Relaxed surfaces of In3Se4S (Cm)

Miller indices refer to the conventional cell with roughly a = 21.5 Å, b = 3.9 Å, c = 15.3 Å, beta = 91.1°. A slab's termination, or an adsorbate's site, needn't be the most stable one. Unless it was free, the lattice is the bulk crystal's, which may come from another functional.

A (001) slab (9 In, 3 S and 12 Se atoms), relaxed in RPBE with the first 8 atoms held:
24
Lattice="3.909 0 0 -1.9545 10.7737 0 0 0 27.1358" pbc="T T F"
Se 0 10.264 10.461
Se 1.955 6.799 10.57
Se 1.955 4.387 13.171
Se 0 0.873 13.253
Se 0 8.068 13.25
In 0 5.697 14.398
In 1.955 2.11 14.527
In 1.955 9.32 14.517
Se 0 5.691 6.975
Se 1.955 8.838 7.073
Se 0 2.224 7.471
In 1.955 4.975 8.652
In 0 7.855 8.826
In 1.955 10.761 8.805
Se 0 3.146 9.648
Se 0 5.445 16.97
Se 1.955 1.855 17.086
Se 1.955 9.081 17.078
In 1.955 6.606 18.728
In 0 3.001 18.821
In 0 10.182 18.872
S 0 0.653 20.044
S 1.955 4.266 19.965
S 0 7.797 19.973

A (001) slab (9 In, 3 S and 12 Se atoms), relaxed in RPBE with the first 15 atoms held:
24
Lattice="3.909 0 0 -1.9545 10.7737 0 0 0 27.1358" pbc="T T F"
S 0 0.653 5.842
S 1.955 4.266 5.92
S 0 7.797 5.913
In 0 10.182 7.014
In 0 3.001 7.064
In 1.955 6.606 7.157
Se 1.955 1.855 8.8
Se 1.955 9.081 8.808
Se 0 5.445 8.916
In 1.955 2.11 11.358
In 1.955 9.32 11.368
In 0 5.697 11.488
Se 0 0.873 12.633
Se 0 8.068 12.635
Se 1.955 4.387 12.715
Se 0 10.47 16.97
Se 1.955 7.094 18.071
Se 0 3.504 18.297
In 1.955 10.638 18.618
In 1.955 5.012 19.698
In 0 7.841 19.969
Se 0 2.048 20.142
Se 1.955 9.407 21.025
Se 0 5.593 21.49

A (001) slab with CO2H added as an adsorbate (1 C, 1 H, 18 In, 2 O, 6 S and 24 Se atoms), relaxed in RPBE with the first 30 atoms held:
52
Lattice="7.8181 0 0 -1.9545 10.7737 0 0 0 27.1358" pbc="T T F"
S 0 0.653 5.842
S 3.909 0.653 5.842
S 1.955 4.266 5.92
S 5.864 4.266 5.92
S 0 7.797 5.913
S 3.909 7.797 5.913
In 0 10.182 7.014
In 3.909 10.182 7.014
In 0 3.001 7.064
In 3.909 3.001 7.064
In 1.955 6.606 7.157
In 5.864 6.606 7.157
Se 1.955 1.855 8.8
Se 5.864 1.855 8.8
Se 1.955 9.081 8.808
Se 5.864 9.081 8.808
Se 0 5.445 8.916
Se 3.909 5.445 8.916
In 1.955 2.11 11.358
In 5.864 2.11 11.358
In 1.955 9.32 11.368
In 5.864 9.32 11.368
In 0 5.697 11.488
In 3.909 5.697 11.488
Se 0 0.873 12.633
Se 3.909 0.873 12.633
Se 0 8.068 12.635
Se 3.909 8.068 12.635
Se 1.955 4.387 12.715
Se 5.864 4.387 12.715
Se -0.049 10.465 17.032
Se 4.16 10.764 17.004
In 3.989 0.233 18.31
In 0.104 0.099 18.836
Se 0.319 3.932 18.778
Se 5.989 7.241 18.837
Se 4.11 3.606 19.041
Se 2.071 7.725 19.05
Se 0.316 2.215 20.407
In 5.995 5.115 20.375
In 2.093 5.293 20.383
Se 3.962 1.708 20.512
In 4.124 8.048 20.754
In 0.009 8.073 20.839
Se 5.91 9.879 21.447
Se 1.985 9.595 22.148
Se 0.077 5.729 22.192
Se 4.025 5.786 22.206
C 1.639 9.545 24.132
H 3.513 9.906 24.303
O 0.552 9.342 24.598
O 2.743 9.77 24.886

A (001) slab with CO2H added as an adsorbate (1 C, 1 H, 18 In, 2 O, 6 S and 24 Se atoms), relaxed in RPBE with the first 30 atoms held:
52
Lattice="7.8181 0 0 -1.9545 10.7737 0 0 0 27.1358" pbc="T T F"
Se 0 5.691 5.725
Se 3.909 5.691 5.725
Se 1.955 8.838 5.823
Se 5.864 8.838 5.823
Se 0 2.224 6.221
Se 3.909 2.224 6.221
In 1.955 4.975 7.402
In 5.864 4.975 7.402
In 0 7.855 7.576
In 3.909 7.855 7.576
In 1.955 10.761 7.555
In 5.864 10.761 7.555
Se 0 3.146 8.398
Se 3.909 3.146 8.398
Se 0 10.264 9.211
Se 3.909 10.264 9.211
Se 1.955 6.799 9.32
Se 5.864 6.799 9.32
Se 1.955 4.387 11.921
Se 5.864 4.387 11.921
Se 0 0.873 12.003
Se 3.909 0.873 12.003
Se 0 8.068 12
Se 3.909 8.068 12
In 0 5.697 13.148
In 3.909 5.697 13.148
In 1.955 2.11 13.277
In 5.864 2.11 13.277
In 1.955 9.32 13.267
In 5.864 9.32 13.267
Se 3.91 5.717 15.733
Se 0.002 5.523 15.773
Se 5.946 9.052 15.837
Se 1.969 1.895 15.894
Se 5.837 1.911 15.871
Se 1.918 9.158 15.897
In 3.883 3.426 17.208
In 4.006 10.111 17.445
In -0.003 3.11 17.516
In 5.906 6.627 17.625
In 1.908 6.689 17.577
In -0.086 10.169 17.683
S 1.966 4.32 18.721
S 5.82 4.274 18.729
S 3.951 0.644 18.768
S -0.077 0.702 18.777
S 3.918 7.842 18.773
S -0.012 7.858 18.87
H 5.858 0.613 20.55
C 3.934 0.381 20.628
O 2.912 0.167 21.218
O 5.139 0.489 21.209

A (001) slab (18 In, 6 S and 24 Se atoms), relaxed in RPBE with the first 30 atoms held:
48
Lattice="7.8181 0 0 -1.9545 10.7737 0 0 0 27.1358" pbc="T T F"
S 0 0.653 5.842
S 3.909 0.653 5.842
S 1.955 4.266 5.92
S 5.864 4.266 5.92
S 0 7.797 5.913
S 3.909 7.797 5.913
In 0 10.182 7.014
In 3.909 10.182 7.014
In 0 3.001 7.064
In 3.909 3.001 7.064
In 1.955 6.606 7.157
In 5.864 6.606 7.157
Se 1.955 1.855 8.8
Se 5.864 1.855 8.8
Se 1.955 9.081 8.808
Se 5.864 9.081 8.808
Se 0 5.445 8.916
Se 3.909 5.445 8.916
In 1.955 2.11 11.358
In 5.864 2.11 11.358
In 1.955 9.32 11.368
In 5.864 9.32 11.368
In 0 5.697 11.488
In 3.909 5.697 11.488
Se 0 0.873 12.633
Se 3.909 0.873 12.633
Se 0 8.068 12.635
Se 3.909 8.068 12.635
Se 1.955 4.387 12.715
Se 5.864 4.387 12.715
Se 5.91 0.44 17.006
Se 0.081 10.272 17.201
Se 0.741 4.538 18.425
In 0.085 0.384 18.586
Se -0.925 6.268 18.664
In 2.107 10.743 18.694
Se 2.65 7.735 19.25
Se 4.185 3.439 19.734
Se 0.301 2.755 20.001
In 2.535 5.197 20.73
In 0.359 7.977 20.731
In 6.081 4.85 20.883
Se -1.624 9.832 21.048
Se 4.042 0.831 21.207
In 4.022 8.417 21.448
Se 0.42 5.707 22.295
Se 4.397 6.085 22.625
Se 1.907 9.532 22.576

A (001) slab (18 In, 6 S and 24 Se atoms), relaxed in RPBE with the first 30 atoms held:
48
Lattice="7.8181 0 0 -1.9545 10.7737 0 0 0 27.1358" pbc="T T F"
Se 0 5.691 5.725
Se 3.909 5.691 5.725
Se 1.955 8.838 5.823
Se 5.864 8.838 5.823
Se 0 2.224 6.221
Se 3.909 2.224 6.221
In 1.955 4.975 7.402
In 5.864 4.975 7.402
In 0 7.855 7.576
In 3.909 7.855 7.576
In 1.955 10.761 7.555
In 5.864 10.761 7.555
Se 0 3.146 8.398
Se 3.909 3.146 8.398
Se 0 10.264 9.211
Se 3.909 10.264 9.211
Se 1.955 6.799 9.32
Se 5.864 6.799 9.32
Se 1.955 4.387 11.921
Se 5.864 4.387 11.921
Se 0 0.873 12.003
Se 3.909 0.873 12.003
Se 0 8.068 12
Se 3.909 8.068 12
In 0 5.697 13.148
In 3.909 5.697 13.148
In 1.955 2.11 13.277
In 5.864 2.11 13.277
In 1.955 9.32 13.267
In 5.864 9.32 13.267
Se -0.001 5.449 15.72
Se 3.909 5.449 15.721
Se 1.958 1.856 15.836
Se 5.859 1.857 15.837
Se 1.954 9.082 15.828
Se 5.865 9.083 15.828
In 1.954 6.617 17.48
In 5.863 6.618 17.482
In 0 3.011 17.559
In 3.91 3.015 17.572
In 0.002 10.197 17.626
In 3.909 10.195 17.619
S 1.952 4.276 18.713
S 5.867 4.277 18.714
S 0 7.809 18.723
S 3.908 7.809 18.723
S 0 0.665 18.791
S 3.911 0.665 18.797
